Relaxed crystal structures

MnMoO4 (C2/c), relaxed in r2SCAN+U:
{"group": "I2/a", "cell": {"a": 14.325, "b": 9.525, "c": 10.486, "beta": 106.66}, "sites": [["Mn", "8f", 0, 0.1852, 0.5007], ["Mn", "8f", 0.1817, 0.0006, 0.7049], ["Mo", "4e", 0.25, 0.2486, 0], ["Mo", "4e", 0.25, 0.7497, 0], ["Mo", "8f", 0.0464, 0.5046, 0.7295], ["O", "8f", 0.0055, 0.1318, 0.1161], ["O", "8f", 0.0187, 0.5015, 0.1428], ["O", "8f", 0.0239, 0.6697, 0.655], ["O", "8f", 0.1541, 0.649, 0.0359], ["O", "8f", 0.1547, 0.1579, 0.5465], ["O", "8f", 0.1731, 0.0152, 0.2994], ["O", "8f", 0.1925, 0.1435, 0.8641], ["O", "8f", 0.2006, 0.6477, 0.359]]}

Cr2Mo3O12 (Pbcn), relaxed in r2SCAN+U:
{"group": "Pbcn", "cell": {"a": 12.721, "b": 9.224, "c": 9.3}, "sites": [["Cr", "8d", 0.1192, 0.2501, 0.0367], ["Mo", "4c", 0, 0.5233, 0.25], ["Mo", "8d", 0.1457, 0.1, 0.3779], ["O", "8d", 0.0223, 0.1759, 0.4192], ["O", "8d", 0.0604, 0.3688, 0.8822], ["O", "8d", 0.0969, 0.4112, 0.1719], ["O", "8d", 0.1412, 0.0895, 0.9032], ["O", "8d", 0.1755, 0.1331, 0.1953], ["O", "8d", 0.2411, 0.1771, 0.4917]]}

Gd2Mo3O12 (Pba2), relaxed in r2SCAN+U:
{"group": "Pba2", "cell": {"a": 10.406, "b": 10.446, "c": 10.713}, "sites": [["Gd", "4c", 0.1888, 0.4952, 0.7381], ["Gd", "4c", 0.4926, 0.3114, 0.2637], ["Mo", "4c", 0.2054, 0.4877, 0.3573], ["Mo", "4c", 0.0031, 0.2068, 0.6436], ["Mo", "4c", 0.2421, 0.2427, 0.0004], ["O", "4c", 0.1923, 0.4891, 0.5203], ["O", "4c", 0.4776, 0.3043, 0.482], ["O", "4c", 0.1289, 0.0058, 0.3121], ["O", "4c", 0.4934, 0.1283, 0.6915], ["O", "4c", 0.1587, 0.1543, 0.6811], ["O", "4c", 0.1568, 0.3355, 0.3057], ["O", "4c", 0.384, 0.383, 0.7202], ["O", "4c", 0.3861, 0.1122, 0.292], ["O", "4c", 0.1233, 0.171, 0.0942], ["O", "4c", 0.3167, 0.1251, 0.9072], ["O", "4c", 0.3549, 0.318, 0.0989], ["O", "4c", 0.1697, 0.3558, 0.9008]]}
